Relaxed surfaces of Sc3LiC (Pm-3m)

Miller indices refer to the conventional cell with roughly a = 4.6 Å. A slab's termination, or an adsorbate's site, needn't be the most stable one. Unless it was free, the lattice is the bulk crystal's, which may come from another functional.

A (100) slab (3 C, 3 Li and 9 Sc atoms), relaxed in r2SCAN with the first 5 atoms held:
15
Lattice="4.5885 0 0 0 4.5885 0 0 0 26.3713" pbc="T T F"
Li 0 0 12.039
Sc 2.294 2.294 12.039
Sc 2.294 0 14.333
Sc 0 2.294 14.333
C 2.294 2.294 14.333
Li 0 0 7.366
Sc 2.294 2.294 7.568
Sc 2.294 0 9.735
Sc 0 2.294 9.735
C 2.294 2.294 9.672
Sc 2.294 2.294 16.644
Li 0 0 16.705
C 2.294 2.294 18.828
Sc 2.294 0 18.929
Sc 0 2.294 18.929

A (310) slab (16 C, 16 Li and 48 Sc atoms), relaxed in r2SCAN with the first 26 atoms held:
80
Lattice="9.177 0 0 0 14.5101 0 0 0 26.5081" pbc="T T F"
Sc 0 0 11.803
C 2.294 0 11.803
Sc 4.589 0 11.803
C 6.883 0 11.803
Li 0 7.255 11.803
Li 4.589 7.255 11.803
Sc 2.294 5.079 12.529
Sc 6.883 5.079 12.529
Sc 2.294 12.334 12.529
Sc 6.883 12.334 12.529
Li 0 2.902 13.254
Li 4.589 2.902 13.254
Sc 0 10.157 13.254
C 2.294 10.157 13.254
Sc 4.589 10.157 13.254
C 6.883 10.157 13.254
Sc 2.294 0.726 13.98
Sc 6.883 0.726 13.98
Sc 2.294 7.981 13.98
Sc 6.883 7.981 13.98
Sc 0 5.804 14.705
C 2.294 5.804 14.705
Sc 4.589 5.804 14.705
C 6.883 5.804 14.705
Li 0 13.059 14.705
Li 4.589 13.059 14.705
Li 0.022 5.588 7.289
Sc 2.746 10.463 8.043
Sc 6.564 10.539 8.14
Sc 2.481 3.601 8.331
Sc 6.723 3.611 8.328
Sc 0.224 12.237 8.437
Li 0.031 1.276 8.732
Li 4.608 1.395 8.853
Sc 0.049 8.973 8.892
Sc 4.63 8.24 8.973
C 2.397 8.572 8.95
C 6.945 8.658 8.994
Sc 2.014 6.545 9.67
Sc 7.216 6.544 9.65
C 1.889 11.568 9.738
Sc 2.456 13.739 9.73
Sc 6.794 13.809 9.725
Sc 0.013 4.153 10.289
C 2.318 4.325 10.283
C 6.89 4.332 10.284
Li 4.477 11.561 10.269
Sc 4.603 4.57 10.369
Li 0.014 11.589 10.826
Sc 2.29 9.578 10.952
Sc 2.417 2.17 11.085
Sc 6.769 2.18 11.084
Sc 6.891 9.424 11.072
Sc 2.181 3.624 15.424
Sc 7.006 3.634 15.423
Sc 2.303 10.89 15.436
Sc 6.878 10.736 15.556
Li 4.603 8.725 15.682
Sc 0.015 1.234 16.139
C 2.302 1.472 16.224
C 6.906 1.479 16.225
Sc 4.601 1.651 16.219
Li 9.066 8.753 16.24
Sc 2.205 6.505 16.783
Sc 7.045 6.576 16.778
C 6.477 8.746 16.77
Sc 6.603 13.77 16.838
Sc 2.627 13.77 16.858
C 2.356 11.656 17.514
Sc 0.041 12.074 17.535
Sc 4.637 11.341 17.616
C 6.986 11.743 17.558
Li 0.02 4.409 17.655
Li 4.62 4.528 17.776
Sc 4.812 8.077 18.071
Sc 2.135 2.194 18.18
Sc 7.07 2.203 18.177
Sc 1.975 9.775 18.369
Sc 7.334 9.851 18.465
Li 4.61 0.216 19.219

A (210) slab (12 C, 12 Li and 36 Sc atoms), relaxed in r2SCAN:
60
Lattice="9.177 0 0 0 10.2602 0 0 0 27.2122" pbc="T T F"
Sc 2.303 8.248 7.697
Sc 4.711 2.32 7.996
Sc 7.442 0.367 8.282
Li 4.657 5.734 8.302
Li 9.021 5.948 8.301
Sc 1.835 0.847 8.565
C 6.035 1.556 9.425
Sc 4.757 9.644 9.363
C 2.435 9.21 9.526
Sc 2.242 4.138 9.577
C 7.042 9.046 9.642
Sc 6.915 3.601 9.786
Sc 0.079 8.861 9.887
Sc 6.655 7.098 10.48
Li 0.098 2.007 10.586
Sc 2.646 7.182 10.594
Li 4.472 2.116 10.705
Sc 6.808 0.287 11.331
Sc 2.424 0.089 11.537
C 2.314 5.085 11.504
Sc 9.156 5.21 11.502
Sc 4.606 4.975 11.608
C 6.861 5.017 11.595
Li 4.693 8.264 12.508
Li 9.128 8.168 12.627
Sc 2.22 3.09 12.677
Sc 6.971 3.174 12.879
Sc 0.004 0.919 13.529
C 2.285 1.023 13.605
C 6.873 1.029 13.607
Sc 2.28 6.138 13.609
Sc 6.869 6.174 13.603
Sc 4.593 1.133 13.683
Sc 2.383 9.138 14.333
Sc 6.809 9.222 14.536
Li 4.54 4.145 14.586
Li 0.105 4.048 14.704
Sc 0.017 7.337 15.605
C 2.273 7.296 15.617
Sc 7.012 1.963 15.675
Sc 4.567 7.102 15.71
C 6.902 7.227 15.708
Sc 2.22 1.765 15.881
Li 9.06 10.197 16.507
Li 4.686 0.045 16.626
Sc 7.235 5.13 16.619
Sc 2.066 5.215 16.733
Sc 4.668 3.451 17.325
Sc 2.327 8.711 17.426
C 2.454 3.267 17.571
Sc 6.831 8.175 17.635
C 7.024 3.102 17.686
C 1.446 0.496 17.787
Sc 0.168 2.668 17.849
Sc 6.424 1.205 18.647
Sc 2.854 1.685 18.931
Li 4.432 6.364 18.911
Li 0.068 6.578 18.91
Sc 0.122 9.992 19.216
Sc 6.891 4.065 19.515

A (211) slab (6 C, 6 Li and 18 Sc atoms), relaxed in r2SCAN with the first 13 atoms held:
30
Lattice="6.4891 0 0 0 7.9475 0 0 0 26.1395" pbc="T T F"
Sc 0 0 11.196
Li 3.245 0 11.196
C 3.245 3.974 11.196
Sc 1.622 2.649 12.133
Sc 4.867 2.649 12.133
C 0 1.325 13.07
Li 0 5.298 13.07
Sc 3.245 5.298 13.07
Sc 1.622 0 14.006
Sc 4.867 0 14.006
Sc 0 2.649 14.943
Li 3.245 2.649 14.943
C 3.245 6.623 14.943
Li 3.245 5.361 7.403
Sc 0 5.071 7.782
Sc 1.584 7.888 8.509
Sc 4.906 7.888 8.509
Sc 3.245 2.843 9.322
C 0 6.594 9.284
Li 0 2.583 9.351
Sc 1.631 5.314 10.33
Sc 4.858 5.314 10.33
Sc 1.577 5.332 15.795
Sc 4.912 5.332 15.795
C 0 3.93 16.694
C 3.245 1.956 16.819
Sc 3.245 7.823 16.903
Li 0 0.023 17.151
Sc 1.602 2.864 17.765
Sc 4.887 2.864 17.765
